Relaxed crystal structures

Mg3SnP2Se2 (P4/mmm), relaxed in r2SCAN+rVV10:
{"group": "P4/mmm", "cell": {"a": 3.801, "c": 11.238}, "sites": [["Mg", "1a", 0, 0, 0], ["Mg", "2h", 0.5, 0.5, 0.2367], ["Sn", "1b", 0, 0, 0.5], ["P", "1c", 0.5, 0.5, 0], ["P", "1d", 0.5, 0.5, 0.5], ["Se", "2g", 0, 0, 0.2477]]}

Mg3SnP2Se2 (P-4m2), relaxed in r2SCAN+rVV10:
{"group": "P-4m2", "cell": {"a": 4.115, "c": 11.967}, "sites": [["Sn", "1a", 0, 0, 0], ["P", "2g", 0, 0.5, 0.1243], ["Mg", "2f", 0.5, 0.5, 0.246], ["Se", "2g", 0, 0.5, 0.6269], ["Mg", "1d", 0, 0, 0.5]]}

Mg3SnP2Se2 (Pmc21), relaxed in r2SCAN+rVV10:
{"group": "Pmc2_1", "cell": {"a": 4.121, "b": 14.556, "c": 6.769}, "sites": [["Sn", "2a", 0, 0.0795, 0], ["Mg", "2b", 0.5, 0.1619, 0.4998], ["Mg", "2b", 0.5, 0.3299, 0.0111], ["Mg", "2a", 0, 0.4169, 0.51], ["P", "2a", 0, 0.0818, 0.373], ["P", "2b", 0.5, 0.1657, 0.8781], ["Se", "2b", 0.5, 0.3305, 0.3887], ["Se", "2a", 0, 0.4164, 0.8883]]}

Mg3SnP2Se2 (Pmn21), relaxed in r2SCAN+rVV10:
{"group": "Pmn2_1", "cell": {"a": 8.312, "b": 7.259, "c": 6.821}, "sites": [["Mg", "4b", 0.249, 0.3428, 0.995], ["Mg", "2a", 0, 0.1659, 0.4828], ["Sn", "2a", 0, 0.8068, -0.0303], ["Se", "2a", 0, 0.8267, 0.3568], ["Se", "2a", 0, 0.1558, 0.8671], ["P", "4b", 0.2468, 0.333, 0.364]]}

Mg3SnP2Se2 (Pmmm), relaxed in r2SCAN+rVV10:
{"group": "Pmmm", "cell": {"a": 10.108, "b": 10.112, "c": 4.165}, "sites": [["Sn", "2i", 0.1702, 0, 0], ["P", "2m", 0, 0.1834, 0], ["P", "2j", 0.3137, 0, 0.5], ["Mg", "2p", 0.5, 0.173, 0.5], ["Mg", "2n", 0, 0.3229, 0.5], ["Se", "2l", 0.1859, 0.5, 0.5], ["Mg", "2k", 0.3278, 0.5, 0], ["Se", "2o", 0.5, 0.3129, 0]]}

Mg3SnP2Se2 (Pnma), relaxed in r2SCAN+rVV10:
{"group": "Pnma", "cell": {"a": 6.709, "b": 4.096, "c": 27.422}, "sites": [["Sn", "4c", 0.5519, 0.75, 0.2155], ["P", "4c", 0.9212, 0.75, 0.199], ["P", "4c", 0.4162, 0.25, 0.1729], ["Mg", "4c", 0.0421, 0.25, 0.1537], ["Mg", "4c", 0.559, 0.25, 0.0898], ["Se", "4c", 0.9231, 0.25, 0.0614], ["Se", "4c", 0.4019, 0.75, 0.0508], ["Mg", "4c", 0.2326, 0.25, 0.9933]]}

Mg3SnP2Se2 (Pmc21), relaxed in r2SCAN+rVV10:
{"group": "Pmc2_1", "cell": {"a": 4.121, "b": 72.785, "c": 6.769}, "sites": [["Sn", "2a", 0, 0.0157, 0], ["Mg", "2b", 0.5, 0.0325, 0.5003], ["Mg", "2b", 0.5, 0.066, 0.0001], ["Sn", "2a", 0, 0.0828, 0.4998], ["Sn", "2a", 0, 0.1143, -0.0001], ["Mg", "2b", 0.5, 0.131, 0.5003], ["Mg", "2b", 0.5, 0.1646, -0.0002], ["Sn", "2a", 0, 0.1813, 0.4993], ["Sn", "2a", 0, 0.2129, -0.0003], ["Mg", "2b", 0.5, 0.2295, 0.4995], ["Mg", "2b", 0.5, 0.2631, 0.0103], ["Mg", "2a", 0, 0.2804, 0.5096], ["Mg", "2a", 0, 0.3139, 0.0092], ["Mg", "2b", 0.5, 0.331, 0.5095], ["Mg", "2b", 0.5, 0.3647, 0.0093], ["Mg", "2a", 0, 0.3817, 0.5094], ["Mg", "2a", 0, 0.4154, 0.0093], ["Mg", "2b", 0.5, 0.4324, 0.5094], ["Mg", "2b", 0.5, 0.4662, 0.0094], ["Mg", "2a", 0, 0.4831, 0.5094], ["P", "2a", 0, 0.0166, 0.3727], ["P", "2b", 0.5, 0.0328, 0.8774], ["P", "2b", 0.5, 0.0657, 0.3773], ["P", "2a", 0, 0.082, 0.8725], ["P", "2a", 0, 0.1151, 0.3725], ["P", "2b", 0.5, 0.1314, 0.8773], ["P", "2b", 0.5, 0.1642, 0.377], ["P", "2a", 0, 0.1807, 0.8722], ["P", "2a", 0, 0.2135, 0.3725], ["P", "2b", 0.5, 0.2302, 0.8777], ["Se", "2b", 0.5, 0.2631, 0.3879], ["Se", "2a", 0, 0.2805, 0.8879], ["Se", "2a", 0, 0.3136, 0.3879], ["Se", "2b", 0.5, 0.3313, 0.8881], ["Se", "2b", 0.5, 0.3643, 0.388], ["Se", "2a", 0, 0.3821, 0.8881], ["Se", "2a", 0, 0.415, 0.388], ["Se", "2b", 0.5, 0.4328, 0.8881], ["Se", "2b", 0.5, 0.4657, 0.3881], ["Se", "2a", 0, 0.4836, 0.8881]]}

Mg3SnP2Se2 (P3m1), relaxed in r2SCAN+rVV10:
{"group": "P3m1", "cell": {"a": 4.153, "c": 13.794}, "sites": [["Sn", "1a", 0, 0, 0], ["P", "1b", "1/3", "2/3", 0.0832], ["P", "1b", "1/3", "2/3", 0.2387], ["Mg", "1c", "2/3", "1/3", 0.2892], ["Se", "1c", "2/3", "1/3", 0.4785], ["Mg", "1b", "1/3", "2/3", 0.5386], ["Se", "1b", "1/3", "2/3", 0.7275], ["Mg", "1a", 0, 0, 0.7884]]}

Mg3SnP2Se2 (Pmc21), relaxed in r2SCAN+rVV10:
{"group": "Pmc2_1", "cell": {"a": 4.119, "b": 14.535, "c": 13.55}, "sites": [["Sn", "2a", 0, 0.0039, 0], ["Mg", "2b", 0.5, 0.2483, 0.007], ["Mg", "2a", 0, 0.5002, 0.0067], ["Mg", "2b", 0.5, 0.7567, -0.0007], ["P", "2a", 0, -0.0029, 0.1859], ["P", "2b", 0.5, 0.247, 0.1948], ["Se", "2a", 0, 0.497, 0.1955], ["Se", "2b", 0.5, 0.7501, 0.1888], ["Sn", "2a", 0, 0.1585, 0.2525], ["Mg", "2b", 0.5, 0.4118, 0.2597], ["Mg", "2a", 0, 0.6651, 0.2541], ["Mg", "2b", 0.5, 0.9171, 0.2486], ["P", "2a", 0, 0.1594, 0.4394], ["Se", "2b", 0.5, 0.4127, 0.4472], ["Se", "2a", 0, 0.6658, 0.4436], ["P", "2b", 0.5, 0.913, 0.4362]]}

Mg3SnP2Se2 (P1), relaxed in r2SCAN+rVV10:
{"group": "P1", "cell": {"a": 8.364, "b": 7.163, "c": 33.949, "alpha": 89.4, "beta": 89.98, "gamma": 90.02}, "sites": [["Sn", "1a", 0, 0, 0], ["Sn", "1a", 0.2429, 0.5131, -0.0012], ["Mg", "1a", 0.4821, -0.0039, -0.001], ["Mg", "1a", 0.7291, 0.5159, -0.0002], ["P", "1a", -0.0143, 0.0076, 0.0737], ["P", "1a", 0.2364, 0.5074, 0.0732], ["P", "1a", 0.4882, 0.013, 0.0737], ["P", "1a", 0.7355, 0.5098, 0.0744], ["Mg", "1a", -0.0131, 0.3437, 0.0982], ["Mg", "1a", 0.2386, 0.8421, 0.0981], ["Sn", "1a", 0.4852, 0.3456, 0.0978], ["Sn", "1a", 0.7351, 0.8435, 0.0976], ["P", "1a", -0.012, 0.3504, 0.173], ["P", "1a", 0.2342, 0.851, 0.1729], ["P", "1a", 0.4837, 0.3484, 0.172], ["P", "1a", 0.7384, 0.8485, 0.1717], ["Sn", "1a", -0.0141, 0.6838, 0.1966], ["Sn", "1a", 0.2362, 0.1838, 0.1968], ["Mg", "1a", 0.4866, 0.6841, 0.1965], ["Mg", "1a", 0.7353, 0.1838, 0.1964], ["P", "1a", -0.0164, 0.6876, 0.2707], ["P", "1a", 0.2386, 0.1868, 0.2709], ["P", "1a", 0.4895, 0.6909, 0.2713], ["P", "1a", 0.733, 0.1915, 0.2712], ["Mg", "1a", -0.0153, 0.0243, 0.2947], ["Mg", "1a", 0.2366, 0.5238, 0.2945], ["Sn", "1a", 0.4868, 0.023, 0.2955], ["Sn", "1a", 0.7363, 0.5231, 0.2959], ["P", "1a", -0.0157, 0.0345, 0.3693], ["P", "1a", 0.2337, 0.5289, 0.3691], ["P", "1a", 0.4842, 0.0265, 0.37], ["P", "1a", 0.7391, 0.5233, 0.37], ["Sn", "1a", -0.0115, 0.3646, 0.3965], ["Sn", "1a", 0.2304, 0.8629, 0.3903], ["Mg", "1a", 0.484, 0.3635, 0.3942], ["Mg", "1a", 0.7378, 0.8581, 0.3941], ["P", "1a", -0.0169, 0.3625, 0.4689], ["Se", "1a", 0.2374, 0.8628, 0.4678], ["Se", "1a", 0.486, 0.3582, 0.4692], ["Se", "1a", 0.7319, 0.8624, 0.4691], ["Mg", "1a", -0.0199, 0.6883, 0.4925], ["Mg", "1a", 0.2289, 0.2059, 0.4929], ["Mg", "1a", 0.4889, 0.6892, 0.4944], ["Mg", "1a", 0.7404, 0.1979, 0.4934], ["Se", "1a", -0.0142, 0.6934, 0.5684], ["Se", "1a", 0.234, 0.1915, 0.5687], ["Se", "1a", 0.4829, 0.6933, 0.5695], ["Se", "1a", 0.7352, 0.1937, 0.5693], ["Mg", "1a", -0.015, 0.3574, 0.5945], ["Mg", "1a", 0.2332, 0.8573, 0.5951], ["Mg", "1a", 0.4841, 0.3553, 0.5944], ["Mg", "1a", 0.7354, 0.857, 0.5942], ["Se", "1a", -0.0157, 0.3514, 0.6701], ["Se", "1a", 0.2345, 0.8512, 0.6706], ["Se", "1a", 0.4847, 0.3509, 0.6701], ["Se", "1a", 0.7344, 0.851, 0.6699], ["Mg", "1a", -0.0163, 0.685, 0.6957], ["Mg", "1a", 0.2344, 0.1858, 0.6956], ["Mg", "1a", 0.485, 0.6844, 0.6958], ["Mg", "1a", 0.7345, 0.1842, 0.6957], ["Se", "1a", -0.0164, 0.6835, 0.7711], ["Se", "1a", 0.2342, 0.184, 0.7711], ["Se", "1a", 0.4848, 0.6823, 0.7714], ["Se", "1a", 0.7344, 0.1819, 0.7715], ["Mg", "1a", -0.0156, 0.3477, 0.7966], ["Mg", "1a", 0.2342, 0.8473, 0.7962], ["Mg", "1a", 0.4843, 0.346, 0.797], ["Mg", "1a", 0.7343, 0.8458, 0.7974], ["Se", "1a", -0.0152, 0.3454, 0.8723], ["Se", "1a", 0.2346, 0.8439, 0.8716], ["Se", "1a", 0.4841, 0.3387, 0.8727], ["Se", "1a", 0.734, 0.8374, 0.8732], ["Mg", "1a", -0.0117, 0.6789, 0.8986], ["Mg", "1a", 0.232, 0.1753, 0.8981], ["Mg", "1a", 0.48, 0.6728, 0.8989], ["Mg", "1a", 0.7367, 0.1733, 0.896], ["P", "1a", -0.0129, 0.6719, 0.9743], ["P", "1a", 0.2368, 0.1789, 0.9737], ["P", "1a", 0.4845, 0.6703, 0.9726], ["Se", "1a", 0.7416, 0.1698, 0.9733]]}

Mg3SnP2Se2 (Pmc21), relaxed in r2SCAN:
{"group": "Pmc2_1", "cell": {"a": 4.135, "b": 14.6, "c": 6.788}, "sites": [["Sn", "2a", 0, 0.0795, 0], ["Mg", "2b", 0.5, 0.1617, 0.4998], ["Mg", "2b", 0.5, 0.3299, 0.0111], ["Mg", "2a", 0, 0.4168, 0.5101], ["P", "2a", 0, 0.0816, 0.3729], ["P", "2b", 0.5, 0.1656, 0.8783], ["Se", "2b", 0.5, 0.3304, 0.3888], ["Se", "2a", 0, 0.4164, 0.8885]]}
